Relaxed structures from a DFT study of Ge on Al's site in InAl7N8 (Cm)

They can include metastable forms and reference structures, such as a clean host or a free molecule. Learned potentials proposed many of the starting structures, and made any amorphous part.

A periodic cell (Al55GeIn8N64, charge +1), relaxed in r2SCAN:
128
Lattice="-10.1702 -6.3149 -0.003 10.1702 -6.3149 0.003 0.0301 -6.3149 10.9582" pbc="T T T"
N -2.961 -9.478 0.009
Al -0.017 -9.453 0.022
N 1.923 -9.477 0.03
N -8.056 -6.314 0.005
Al -5.104 -6.316 0.035
N -3.154 -6.317 0.029
N 2.118 -6.318 0.009
Al 5.056 -6.316 0.036
N 7.014 -6.317 0.029
N -2.964 -3.16 0.007
Al -0.022 -3.161 0.035
N 1.929 -3.156 0.029
Al 2.564 -11.053 0.926
Al -2.574 -11.057 0.951
N -0.663 -10.946 1.019
N -0.656 -8.012 1.019
Al -7.616 -7.895 0.951
Al -2.538 -7.895 0.955
Al 2.554 -7.892 0.954
Al 7.629 -7.899 0.957
N -5.74 -7.781 1.014
N 4.428 -7.784 1.016
N -5.744 -4.849 1.019
N 4.429 -4.848 1.016
Al -2.533 -4.737 0.956
Al 2.548 -4.738 0.956
N -0.656 -4.624 1.017
N -0.66 -1.688 1.015
Al 0.003 -7.888 2.748
Al 0.003 -1.621 2.741
N -3.175 -11.07 2.764
Ge -0.005 -11.032 2.757
N 1.899 -11.037 2.764
N -8.263 -7.909 2.762
Al -5.092 -7.875 2.754
N -3.172 -7.878 2.767
N 1.907 -7.916 2.766
Al 5.076 -7.876 2.756
N 6.993 -7.879 2.767
Al -5.081 -4.754 2.756
N -3.173 -4.755 2.765
Al 5.069 -4.756 2.758
Al -0.004 -4.718 2.757
N 1.912 -4.719 2.767
N -0.706 -9.479 3.53
N -5.794 -6.31 3.521
N 4.38 -6.317 3.528
N -0.706 -3.152 3.527
Al 2.505 -12.657 3.669
Al -2.53 -12.636 3.654
N -0.578 -12.615 3.655
Al -7.573 -9.476 3.655
N -5.651 -9.472 3.663
Al -2.632 -9.472 3.658
N 4.514 -9.476 3.664
Al 7.574 -9.475 3.659
Al 2.61 -9.447 3.669
Al -2.492 -6.313 3.656
N -0.57 -6.32 3.667
Al 2.492 -6.312 3.658
In -5.066 -12.631 5.481
N -2.95 -12.632 5.482
Al 0 -12.629 5.546
N 1.939 -12.629 5.503
In -10.142 -9.475 5.477
N -8.034 -9.472 5.483
Al -5.096 -9.472 5.518
N -3.139 -9.472 5.504
In 0.026 -9.465 5.51
N 2.129 -9.473 5.483
Al 5.081 -9.474 5.521
N 7.028 -9.474 5.507
In -5.061 -6.314 5.48
N -2.953 -6.314 5.484
Al -0.006 -6.311 5.519
N 1.944 -6.315 5.508
Al -2.525 -14.211 6.435
Al 2.566 -14.214 6.44
Al -2.529 -11.054 6.438
Al 7.647 -11.052 6.438
Al -7.604 -11.05 6.435
Al 2.567 -11.049 6.44
Al -2.529 -7.888 6.437
Al 2.566 -7.892 6.439
N -0.644 -14.097 6.49
N -0.648 -11.163 6.493
N -5.726 -10.938 6.495
N 4.44 -10.938 6.495
N -5.728 -8.005 6.493
N 4.442 -8.009 6.496
N -0.649 -7.775 6.494
N -0.644 -4.848 6.494
N -3.16 -14.229 8.242
Al 0.006 -14.19 8.237
N 1.921 -14.193 8.244
Al 5.091 -14.227 8.239
N -8.249 -11.07 8.241
Al 0.006 -11.07 8.241
N 1.921 -11.07 8.242
Al -5.077 -11.033 8.237
N -3.162 -11.034 8.243
Al 5.09 -11.033 8.238
N 7.005 -11.033 8.245
N -3.164 -7.912 8.243
Al 0.005 -7.876 8.237
N 1.92 -7.875 8.243
Al 5.094 -7.913 8.239
Al 0.007 -4.754 8.233
N -0.695 -12.631 9.003
N -5.78 -9.473 9.004
N 4.389 -9.472 9.004
N -0.699 -6.312 9.002
Al -2.481 -15.79 9.13
N -0.557 -15.791 9.148
Al 2.505 -15.789 9.127
Al -7.558 -12.63 9.126
N -5.64 -12.631 9.144
Al -2.585 -12.632 9.132
Al 2.608 -12.631 9.134
N 4.528 -12.63 9.145
Al 7.58 -12.629 9.13
Al -2.478 -9.473 9.132
N -0.557 -9.473 9.144
Al 2.501 -9.473 9.132
In 0.042 -6.336 10.937
In -5.049 -15.786 10.952
In 0.038 -12.628 10.955
In -5.044 -9.473 10.953

A periodic cell (Al55GeIn8N64, charge -1), relaxed in r2SCAN:
128
Lattice="-10.1702 -6.3149 -0.003 10.1702 -6.3149 0.003 0.0301 -6.3149 10.9582" pbc="T T T"
In 0.012 -12.598 0.026
N -3.008 -9.477 0.004
Al -0.03 -9.481 0.047
N 1.922 -9.485 0.031
N -8.052 -6.297 0.008
N -3.122 -6.344 0.008
In -0.025 -6.308 0
N 2.093 -6.319 0.01
Al 5.027 -6.318 0.04
N 6.974 -6.321 0.027
Al -0.051 -3.153 0.04
N 1.908 -3.151 0.03
N -2.941 -3.143 -0.002
Al 2.691 -11.045 0.923
N -5.603 -4.853 0.872
Al -2.613 -11.056 0.963
N -0.76 -10.926 0.999
N -0.658 -8.013 1.012
Al -7.639 -7.874 0.962
Al -2.538 -7.913 0.953
Al 2.519 -7.904 0.971
Al 7.634 -7.885 0.96
N -5.758 -7.773 1.008
N 4.396 -7.779 1.026
N 4.392 -4.85 1.013
Al -2.594 -4.738 0.976
Al 2.514 -4.736 0.958
N -0.692 -4.62 1.015
N -0.66 -1.674 1.014
Al -5.084 -7.905 2.746
N -3.195 -7.886 2.738
N 6.972 -7.87 2.743
N -3.242 -11.076 2.771
Al 4.822 -11.068 2.752
Ge 0.039 -11.026 2.811
N 2.758 -10.995 2.75
N -8.284 -7.881 2.769
Al -0.042 -7.905 2.765
N 1.881 -7.914 2.781
Al 10.126 -7.914 2.773
Al 5.08 -7.85 2.764
N -3.252 -4.757 2.764
Al 5.026 -4.756 2.761
Al -0.044 -4.718 2.756
N 1.877 -4.708 2.766
N -0.848 -9.402 3.549
N 4.338 -6.304 3.526
N -0.751 -3.17 3.516
Al 2.583 -12.608 3.649
Al 7.505 -9.488 3.643
N -5.703 -6.426 3.588
Al -2.548 -6.302 3.637
N -0.717 -12.734 3.725
Al -2.572 -12.647 3.668
Al -7.605 -9.455 3.651
N -5.685 -9.487 3.663
Al -2.691 -9.468 3.661
Al 2.701 -9.43 3.679
N 4.614 -9.359 3.745
N -0.602 -6.308 3.663
Al 2.454 -6.309 3.656
In 0.019 -9.483 5.442
N -3.013 -12.628 5.507
Al -0.031 -12.632 5.508
N 1.928 -12.616 5.491
N -8.068 -9.464 5.483
Al -5.137 -9.468 5.521
N -3.194 -9.471 5.52
N 2.125 -9.461 5.488
Al 5.107 -9.45 5.545
N 7.047 -9.472 5.534
In 10.153 -9.466 5.468
In -5.035 -6.315 5.514
N -2.932 -6.317 5.497
Al -0.038 -6.32 5.515
N 1.92 -6.311 5.511
In 5.053 -6.314 5.487
Al -2.532 -14.2 6.439
Al 2.538 -14.196 6.429
Al -2.553 -11.05 6.432
Al 7.653 -11.053 6.447
Al -7.64 -11.041 6.436
Al 2.558 -11.042 6.423
Al -2.525 -7.9 6.434
Al 2.545 -7.892 6.445
N -0.654 -14.093 6.508
N -0.67 -11.158 6.483
N -5.765 -10.932 6.502
N 4.438 -10.929 6.499
N -5.759 -8.002 6.503
N 4.42 -8.003 6.517
N -0.647 -7.797 6.497
N -0.642 -4.849 6.506
N -3.171 -14.232 8.247
Al -0.005 -14.193 8.242
N 1.906 -14.19 8.245
Al 5.075 -14.227 8.234
N -8.26 -11.067 8.249
Al -0.004 -11.066 8.222
N 1.911 -11.066 8.237
Al -5.094 -11.033 8.238
N -3.176 -11.032 8.247
Al 5.078 -11.033 8.242
N -3.175 -7.91 8.242
Al -0.004 -7.873 8.241
Al 5.082 -7.914 8.24
Al 10.167 -11.072 8.251
N 6.996 -11.038 8.252
N 1.907 -7.87 8.252
N -0.696 -12.625 8.993
N -5.793 -9.466 8.994
N 4.372 -9.475 9.003
N -0.704 -6.316 9.021
Al -2.493 -15.791 9.141
Al 2.493 -15.784 9.136
Al -7.566 -12.628 9.135
N -5.647 -12.642 9.125
Al -2.58 -12.633 9.124
Al 2.586 -12.629 9.135
N 4.507 -12.63 9.145
Al 7.576 -12.632 9.144
Al -2.478 -9.472 9.129
N -0.561 -9.473 9.138
Al 2.483 -9.47 9.134
N -0.57 -15.789 9.153
In 5.159 -15.737 10.933
Al -5.027 -12.657 10.954
In 5.086 -9.471 10.958

A periodic cell (Al27GeIn4N32, charge +1), relaxed in HSE06:
64
Lattice="-5.0701 6.3149 5.4776 5.0701 6.3149 -5.4776 -5.1002 6.3149 -5.4806" pbc="T T T"
Al -0.028 11.017 -8.216
N -0.735 9.481 -7.431
Al -2.627 9.474 -7.307
Al -2.548 12.631 -7.303
N -0.595 12.663 -7.312
Al -2.652 15.786 -7.3
N -2.987 6.318 -5.472
Al -5.115 9.489 -5.452
In 0.002 9.476 -5.485
N 2.109 9.468 -5.467
In -5.09 12.633 -5.479
N -2.982 12.63 -5.475
N -3.169 15.79 -5.452
Al -0.038 6.316 -5.439
N 1.916 6.316 -5.448
N -3.173 9.471 -5.448
Al -0.028 12.638 -5.417
Al -5.124 15.785 -5.439
Al -2.539 7.894 -4.551
N -0.67 7.792 -4.466
Al 2.51 7.89 -4.524
N -5.752 10.94 -4.465
Al -2.548 11.055 -4.526
N -0.667 11.161 -4.476
Al -2.554 14.209 -4.522
N -5.754 14.316 -4.467
N -5.755 17.266 -4.471
N -5.748 7.992 -4.449
N -3.19 4.722 -2.712
Al -0.024 4.757 -2.721
N 1.895 4.758 -2.711
Ge -5.103 7.914 -2.727
N -3.216 7.911 -2.715
Al -0.023 7.878 -2.723
N 1.898 7.877 -2.713
N -3.189 11.03 -2.714
Al -5.096 11.052 -2.731
Al -0.021 11.072 -2.729
Al -5.107 14.229 -2.722
N -3.191 14.228 -2.713
N -0.721 6.321 -1.953
N -5.794 9.45 -1.96
N -0.722 12.633 -1.959
Al -2.504 3.153 -1.824
N -0.582 3.157 -1.81
Al -2.599 6.294 -1.813
Al -2.492 9.497 -1.812
N -0.583 9.472 -1.818
Al -7.589 12.631 -1.83
N -5.667 12.625 -1.814
Al -2.614 12.635 -1.827
N -3.156 6.316 0.026
In -5.067 9.481 0.019
N -2.97 9.474 0.006
Al -2.534 4.733 0.958
N -5.741 7.794 1.008
Al -2.531 7.896 0.959
Al -7.621 11.054 0.953
Al -2.536 11.053 0.957
N -5.743 11.161 1.01
N -3.17 4.751 2.768
Al -5.089 7.878 2.755
N -3.173 7.877 2.766
In -5.054 6.298 5.452

A periodic cell (Al27GeIn4N32, charge -1), relaxed in HSE06:
64
Lattice="-5.0701 6.3149 5.4776 5.0701 6.3149 -5.4776 -5.1002 6.3149 -5.4806" pbc="T T T"
Al -0.061 11.062 -8.194
N -0.738 9.478 -7.457
Al -2.623 9.475 -7.315
Al -2.635 12.635 -7.308
N -0.754 12.56 -7.255
Al -2.781 15.792 -7.311
N -2.981 6.333 -5.479
In -5.094 6.356 -5.468
N -3.175 9.464 -5.456
In 0.01 9.537 -5.52
N 2.101 9.502 -5.486
Al -0.067 12.639 -5.461
In -5.085 12.639 -5.446
N -2.998 12.637 -5.44
Al -5.101 15.826 -5.406
N -3.177 15.801 -5.412
N -0.533 7.783 -4.626
Al -2.414 7.9 -4.564
Al 2.418 7.898 -4.505
N -5.874 8.015 -4.478
N -5.76 10.937 -4.47
Al -2.566 11.048 -4.516
N -0.688 11.175 -4.453
Al -2.55 14.219 -4.521
N -5.769 14.338 -4.47
N -5.752 17.296 -4.459
Al 0.005 4.705 -2.742
N 1.892 4.723 -2.739
N -3.197 4.758 -2.713
Ge -5.097 7.939 -2.689
N -2.317 7.949 -2.735
Al -0.287 7.875 -2.739
N 1.779 7.876 -2.709
Al -5.136 11.019 -2.729
N -3.204 11.028 -2.704
Al -0.008 11.124 -2.718
Al -5.111 14.233 -2.728
N -3.194 14.239 -2.711
N -0.619 6.19 -1.904
N -5.978 9.534 -1.948
N -5.669 12.624 -1.851
N -0.721 12.666 -1.949
N -0.588 3.135 -1.822
Al -2.506 3.178 -1.831
Al -2.506 6.339 -1.84
Al -2.391 9.515 -1.811
Al -7.588 12.636 -1.839
Al -2.607 12.638 -1.832
N -0.469 9.601 -1.742
In -5.08 9.47 -0.065
Al -0.046 3.15 0.038
N -3.162 6.332 -0.001
N -2.97 9.484 -0.005
Al -5.064 12.598 -0.015
N -3.139 12.605 0.005
Al -2.537 4.753 0.941
Al -2.547 7.907 0.935
Al -2.528 11.051 0.949
N -5.737 7.804 0.997
Al -7.613 11.071 0.954
N -5.732 11.151 0.992
N -3.189 4.801 2.733
Al -5.089 7.883 2.742
N -3.173 7.882 2.752

A periodic cell (Al27GeIn4N32, charge -3), relaxed in HSE06:
64
Lattice="-5.0701 6.3149 5.4776 5.0701 6.3149 -5.4776 -5.1002 6.3149 -5.4806" pbc="T T T"
Al 0.006 11.09 -8.225
N -0.715 9.487 -7.481
Al -2.601 9.448 -7.331
Al -2.648 12.598 -7.275
Al -2.845 15.841 -7.301
N -0.829 12.356 -7.13
N -3.168 9.43 -5.459
In -0.004 9.516 -5.535
N 2.092 9.474 -5.49
N 1.937 6.292 -5.448
In -5.034 6.362 -5.374
Al -5.141 9.45 -5.405
N -3.052 12.614 -5.415
Al -0.094 12.596 -5.428
N -3.247 15.739 -5.391
Al -5.14 15.818 -5.396
Al -2.409 7.846 -4.586
N -0.527 7.751 -4.623
Al 2.452 7.897 -4.468
N -5.765 10.951 -4.479
Al -2.594 11.023 -4.512
Al -2.56 14.196 -4.516
N -5.792 14.324 -4.479
N -5.791 17.277 -4.461
N -5.862 8.05 -4.42
N -0.735 11.129 -4.434
N -3.113 4.644 -2.752
Al -0.007 4.665 -2.768
N -2.341 7.985 -2.757
Al -5.083 14.273 -2.752
N 1.874 4.7 -2.719
Ge -4.863 7.502 -2.675
Al -0.286 7.872 -2.749
N 1.788 7.864 -2.679
N -3.205 11.031 -2.692
Al -5.146 11.105 -2.721
Al -0.061 11.132 -2.709
N -3.169 14.216 -2.709
N -0.647 6.182 -1.953
Al -2.555 6.301 -1.937
Al -7.507 12.51 -1.859
N -5.605 12.747 -1.87
N -0.718 12.661 -1.886
Al -2.471 3.132 -1.829
N -0.561 3.107 -1.789
Al -2.402 9.516 -1.8
Al -2.6 12.635 -1.801
N -0.472 9.586 -1.741
N -6.255 10.148 -1.72
In -5.067 9.263 -0.338
N -3.177 6.31 -0.045
In -0.031 6.328 -0.006
N -2.96 9.469 -0.001
Al -5.068 12.54 -0.019
N -7.984 12.581 -0.037
Al -2.553 4.736 0.919
Al -2.568 7.886 0.932
Al -7.514 10.977 0.884
N -5.753 7.774 1.017
Al -2.564 11.032 0.961
N -5.649 11.05 0.968
N -3.298 4.821 2.64
N -3.159 7.846 2.753
Al -5.07 7.859 2.757

A periodic cell (Al27GeIn4N32, charge -2, net moment 1 μB), relaxed in HSE06:
64
Lattice="-5.0701 6.3149 5.4776 5.0701 6.3149 -5.4776 -5.1002 6.3149 -5.4806" pbc="T T T"
Al -0.051 11.07 -8.208
N -0.74 9.476 -7.472
Al -2.624 9.48 -7.324
Al -2.649 12.632 -7.308
Al -2.774 15.795 -7.332
N -0.793 12.488 -7.223
N -3.175 9.469 -5.461
In -0.022 9.547 -5.523
N 2.066 9.519 -5.495
Al -0.063 12.67 -5.473
In -5.069 6.399 -5.41
N -3.022 12.642 -5.44
Al -5.107 15.842 -5.413
N -3.182 15.797 -5.425
N -0.547 7.776 -4.64
Al -2.44 7.889 -4.556
Al 2.406 7.912 -4.515
N -5.92 8.057 -4.51
N -5.76 10.957 -4.495
Al -2.568 11.059 -4.518
Al -2.56 14.222 -4.521
N -5.76 14.343 -4.478
N -5.752 17.305 -4.464
N -0.692 11.192 -4.448
Al -0.006 4.697 -2.772
Al -0.291 7.885 -2.753
N -3.182 4.748 -2.727
N 1.878 4.725 -2.74
N 1.76 7.874 -2.715
N -2.296 7.983 -2.73
Al -5.142 11.019 -2.748
N -3.202 11.039 -2.706
Al -0.011 11.142 -2.713
Al -5.108 14.234 -2.735
N -3.196 14.241 -2.708
Ge -5.009 7.829 -2.642
N -5.996 9.556 -2.01
N -0.634 6.189 -1.939
Al -2.527 6.356 -1.86
Al -7.583 12.635 -1.857
N -5.667 12.631 -1.873
N -0.711 12.67 -1.916
N -0.591 3.143 -1.827
Al -2.508 3.181 -1.829
Al -2.386 9.532 -1.795
Al -2.597 12.644 -1.821
N -0.461 9.615 -1.747
In -5.052 9.393 -0.15
Al -0.058 3.154 0.037
N -3.148 6.336 -0.002
In -0.004 6.335 0.001
N -2.929 9.508 0.015
N -8.02 12.632 -0.026
Al -5.079 12.583 -0.029
N -3.155 12.61 0.004
Al -2.539 4.757 0.933
Al -2.54 7.919 0.93
Al -7.592 11.056 0.932
N -5.763 7.801 1.024
N -5.711 11.104 0.951
Al -2.525 11.068 0.954
N -3.199 4.812 2.718
N -3.177 7.887 2.746
Al -5.098 7.885 2.752

A periodic cell (Al27GeIn4N32, net moment 1 μB), relaxed in HSE06:
64
Lattice="-5.0701 6.3149 5.4776 5.0701 6.3149 -5.4776 -5.1002 6.3149 -5.4806" pbc="T T T"
Al -0.033 10.991 -8.206
N -0.732 9.455 -7.419
Al -2.623 9.468 -7.301
N -0.655 12.527 -7.29
Al -2.557 12.603 -7.294
Al -2.696 15.815 -7.292
N -2.974 6.31 -5.471
In 0.016 9.489 -5.477
In -5.091 12.641 -5.488
N -2.991 12.63 -5.458
In -5.078 6.327 -5.444
Al -0.02 6.304 -5.433
N 1.936 6.321 -5.427
Al -5.107 9.477 -5.403
N -3.161 9.471 -5.444
N 2.127 9.462 -5.445
Al -5.131 15.788 -5.432
N -3.188 15.788 -5.433
Al -2.505 7.89 -4.558
N -0.634 7.788 -4.479
Al 2.545 7.893 -4.476
N -5.745 10.961 -4.467
Al -2.543 11.056 -4.517
N -0.667 11.172 -4.464
Al -2.559 14.209 -4.509
N -5.755 14.315 -4.46
N -5.75 17.259 -4.465
N -5.713 8.003 -4.348
N -3.089 7.904 -2.753
N -3.181 4.709 -2.705
Al -0.023 4.732 -2.722
N 1.882 4.736 -2.711
Al -0.025 7.872 -2.724
N 1.89 7.872 -2.686
N -3.187 11.035 -2.702
Al -5.105 11.089 -2.727
Al -0.033 11.089 -2.716
Al -5.103 14.227 -2.715
N -3.189 14.226 -2.697
Ge -5.058 7.943 -2.533
N -0.705 6.303 -1.96
N -5.905 9.606 -1.963
N -0.717 12.638 -1.912
Al -2.495 3.148 -1.805
N -0.578 3.146 -1.777
Al -2.583 6.297 -1.821
Al -2.48 9.482 -1.814
N -0.568 9.476 -1.813
Al -7.589 12.63 -1.826
Al -2.605 12.636 -1.804
N -5.664 12.651 -1.805
Al -5.104 6.342 0.035
N -3.144 6.311 0.025
In -5.065 9.437 -0.035
N -2.948 9.48 0.013
Al -2.528 4.739 0.969
N -5.758 7.789 1.042
Al -2.536 7.896 0.958
Al -7.606 11.044 0.956
Al -2.531 11.048 0.967
N -5.725 11.134 1.007
N -3.204 4.777 2.761
Al -5.092 7.874 2.775
N -3.175 7.876 2.769

A periodic cell (Al27GeIn4N32, charge +1), relaxed in DD-RSH-CAM:
64
Lattice="-5.0701 6.3149 5.4776 5.0701 6.3149 -5.4776 -5.1002 6.3149 -5.4806" pbc="T T T"
Al -0.028 11.016 -8.217
N -0.734 9.481 -7.434
Al -2.625 9.474 -7.308
Al -2.548 12.632 -7.303
N -0.596 12.664 -7.313
Al -2.65 15.786 -7.302
N -2.986 6.318 -5.472
Al -5.116 9.489 -5.45
In -0.001 9.476 -5.484
N 2.109 9.467 -5.466
In -5.093 12.633 -5.478
N -2.982 12.631 -5.475
N -3.167 15.789 -5.453
Al -0.039 6.316 -5.437
N 1.918 6.316 -5.448
N -3.171 9.471 -5.448
Al -0.029 12.638 -5.415
Al -5.125 15.785 -5.438
Al -2.539 7.892 -4.551
N -0.672 7.79 -4.465
Al 2.512 7.892 -4.524
N -5.752 10.938 -4.464
Al -2.547 11.057 -4.526
N -0.668 11.164 -4.474
Al -2.552 14.207 -4.522
N -5.755 14.319 -4.466
N -5.755 17.263 -4.47
N -5.748 7.993 -4.448
N -3.19 4.722 -2.712
Al -0.024 4.758 -2.722
N 1.895 4.759 -2.711
Ge -5.105 7.915 -2.727
N -3.219 7.911 -2.715
Al -0.025 7.877 -2.724
N 1.897 7.878 -2.713
N -3.189 11.031 -2.714
Al -5.097 11.051 -2.732
Al -0.021 11.073 -2.73
Al -5.107 14.23 -2.724
N -3.191 14.228 -2.713
N -0.722 6.321 -1.955
N -5.792 9.449 -1.961
N -0.721 12.633 -1.961
Al -2.504 3.153 -1.823
N -0.583 3.158 -1.809
Al -2.599 6.294 -1.814
Al -2.494 9.497 -1.811
N -0.585 9.472 -1.819
Al -7.588 12.631 -1.829
N -5.668 12.625 -1.815
Al -2.612 12.635 -1.828
N -3.154 6.316 0.026
In -5.07 9.48 0.021
N -2.969 9.474 0.007
Al -2.532 4.731 0.958
N -5.741 7.791 1.01
Al -2.53 7.898 0.959
Al -7.62 11.056 0.952
Al -2.534 11.052 0.958
N -5.743 11.164 1.012
N -3.17 4.75 2.767
Al -5.089 7.878 2.755
N -3.173 7.878 2.766
In -5.056 6.297 5.452

A periodic cell (Al27GeIn4N32, charge -1), relaxed in DD-RSH-CAM:
64
Lattice="-5.0701 6.3149 5.4776 5.0701 6.3149 -5.4776 -5.1002 6.3149 -5.4806" pbc="T T T"
Al -0.061 11.062 -8.195
N -0.737 9.479 -7.459
Al -2.621 9.474 -7.316
Al -2.637 12.634 -7.307
N -0.757 12.565 -7.259
Al -2.779 15.793 -7.311
N -2.979 6.333 -5.478
In -5.095 6.355 -5.468
N -3.171 9.464 -5.455
In 0.006 9.534 -5.518
N 2.097 9.502 -5.486
Al -0.069 12.639 -5.461
In -5.089 12.637 -5.447
N -3 12.636 -5.439
Al -5.102 15.828 -5.406
N -3.177 15.802 -5.412
N -0.534 7.78 -4.624
Al -2.41 7.898 -4.558
Al 2.416 7.9 -4.507
N -5.878 8.016 -4.479
N -5.762 10.935 -4.469
Al -2.563 11.051 -4.515
N -0.687 11.176 -4.452
Al -2.551 14.217 -4.522
N -5.766 14.339 -4.47
N -5.752 17.295 -4.456
Al 0.006 4.707 -2.742
N 1.893 4.721 -2.739
N -3.195 4.76 -2.714
Ge -5.122 7.94 -2.695
Al -0.292 7.872 -2.739
N 1.783 7.877 -2.71
N -2.304 7.951 -2.732
Al -5.136 11.019 -2.731
N -3.202 11.028 -2.704
Al -0.007 11.126 -2.718
Al -5.112 14.234 -2.728
N -3.194 14.239 -2.712
N -5.977 9.531 -1.951
N -0.72 12.667 -1.95
N -0.617 6.188 -1.906
N -5.67 12.623 -1.852
N -0.589 3.134 -1.823
Al -2.507 3.178 -1.829
Al -2.501 6.342 -1.842
Al -2.388 9.511 -1.81
Al -7.588 12.637 -1.838
Al -2.606 12.637 -1.833
N -0.469 9.605 -1.741
In -5.08 9.468 -0.064
Al -0.047 3.151 0.04
N -3.159 6.333 0
N -2.968 9.484 -0.003
Al -5.066 12.601 -0.013
N -3.14 12.604 0.004
Al -2.538 4.751 0.942
Al -2.542 7.908 0.935
Al -2.525 11.05 0.949
N -5.739 7.801 0.997
Al -7.61 11.072 0.954
N -5.73 11.151 0.992
N -3.189 4.802 2.734
Al -5.09 7.883 2.741
N -3.174 7.883 2.751

A periodic cell (Al27GeIn4N32, charge -2, net moment 1 μB), relaxed in DD-RSH-CAM:
64
Lattice="-5.0701 6.3149 5.4776 5.0701 6.3149 -5.4776 -5.1002 6.3149 -5.4806" pbc="T T T"
Al -0.052 11.071 -8.209
N -0.739 9.477 -7.475
Al -2.622 9.48 -7.326
Al -2.651 12.628 -7.306
Al -2.771 15.797 -7.332
N -0.796 12.491 -7.226
N -3.172 9.47 -5.462
In -0.025 9.545 -5.523
N 2.065 9.519 -5.495
Al -0.065 12.671 -5.473
In -5.07 6.397 -5.41
N -3.022 12.642 -5.439
Al -5.107 15.842 -5.413
N -3.181 15.798 -5.424
N -0.547 7.774 -4.638
Al -2.437 7.887 -4.553
Al 2.406 7.913 -4.518
N -5.923 8.057 -4.509
N -5.761 10.953 -4.492
Al -2.565 11.061 -4.518
Al -2.56 14.22 -4.521
N -5.76 14.344 -4.478
N -5.753 17.302 -4.462
N -0.691 11.194 -4.448
Al -0.007 4.699 -2.771
Al -0.294 7.884 -2.754
N -3.181 4.748 -2.726
N 1.877 4.724 -2.742
N 1.765 7.875 -2.715
N -2.287 7.982 -2.73
Al -5.143 11.018 -2.748
N -3.201 11.04 -2.706
Al -0.011 11.142 -2.714
Al -5.109 14.235 -2.736
N -3.196 14.24 -2.708
Ge -5.03 7.832 -2.646
N -5.995 9.556 -2.008
N -0.632 6.189 -1.94
Al -2.522 6.358 -1.862
Al -7.583 12.635 -1.857
N -5.667 12.631 -1.875
N -0.71 12.67 -1.918
N -0.592 3.143 -1.827
Al -2.508 3.181 -1.828
Al -2.383 9.529 -1.797
Al -2.596 12.644 -1.822
N -0.462 9.617 -1.746
In -5.054 9.396 -0.145
Al -0.06 3.153 0.039
N -3.145 6.335 -0.002
In -0.007 6.333 0.003
N -2.929 9.507 0.013
N -8.018 12.632 -0.027
Al -5.08 12.585 -0.028
N -3.155 12.609 0.003
Al -2.539 4.755 0.933
Al -2.537 7.92 0.928
Al -7.591 11.058 0.933
N -5.765 7.799 1.025
N -5.711 11.108 0.953
Al -2.525 11.065 0.952
N -3.2 4.811 2.718
N -3.177 7.888 2.744
Al -5.099 7.884 2.751

A periodic cell (Al27GeIn4N32, net moment 1 μB), relaxed in DD-RSH-CAM:
64
Lattice="-5.0701 6.3149 5.4776 5.0701 6.3149 -5.4776 -5.1002 6.3149 -5.4806" pbc="T T T"
Al -0.037 10.993 -8.22
N -0.735 9.458 -7.432
Al -2.625 9.469 -7.316
N -0.657 12.538 -7.31
Al -2.561 12.605 -7.305
Al -2.695 15.816 -7.306
In -5.082 6.327 -5.455
N -3.16 9.473 -5.457
In 0.011 9.491 -5.486
N 2.125 9.462 -5.456
N -2.995 12.631 -5.471
Al -0.025 6.305 -5.443
N 1.934 6.322 -5.439
Al -5.109 9.479 -5.411
N -3.192 15.789 -5.448
Al -2.511 7.888 -4.569
N -0.641 7.788 -4.49
Al 2.543 7.895 -4.488
N -5.749 10.96 -4.48
Al -2.545 11.061 -4.528
N -0.669 11.178 -4.479
Al -2.56 14.208 -4.521
N -5.755 14.317 -4.471
N -5.752 17.259 -4.477
N -5.714 8.004 -4.352
N -3.108 7.904 -2.765
N -3.184 4.709 -2.717
Al -0.027 4.734 -2.737
N 1.878 4.739 -2.723
Al -0.03 7.871 -2.739
N 1.886 7.875 -2.7
N -3.189 11.039 -2.714
Al -5.109 11.088 -2.742
Al -0.036 11.093 -2.732
Al -5.108 14.229 -2.726
N -3.193 14.227 -2.709
Ge -5.064 7.944 -2.545
N -0.711 6.304 -1.976
N -5.903 9.598 -1.985
N -0.719 12.639 -1.925
Al -2.497 3.148 -1.815
N -0.58 3.147 -1.786
Al -2.588 6.297 -1.833
Al -2.489 9.483 -1.823
N -0.576 9.477 -1.83
Al -7.593 12.633 -1.836
Al -2.606 12.638 -1.817
N -5.669 12.651 -1.819
In -5.068 9.429 -0.05
N -3.142 6.312 0.015
In 0.002 6.325 -0.021
Al -5.106 6.351 0.021
N -2.948 9.483 0.004
Al -0.037 9.474 0.035
N -8.047 12.625 -0.005
Al -2.534 7.9 0.945
Al -7.607 11.045 0.944
Al -2.531 4.737 0.955
N -5.763 7.788 1.036
Al -2.531 11.048 0.955
N -5.728 11.134 0.992
N -3.206 4.777 2.749
Al -5.096 7.875 2.763
N -3.178 7.877 2.756
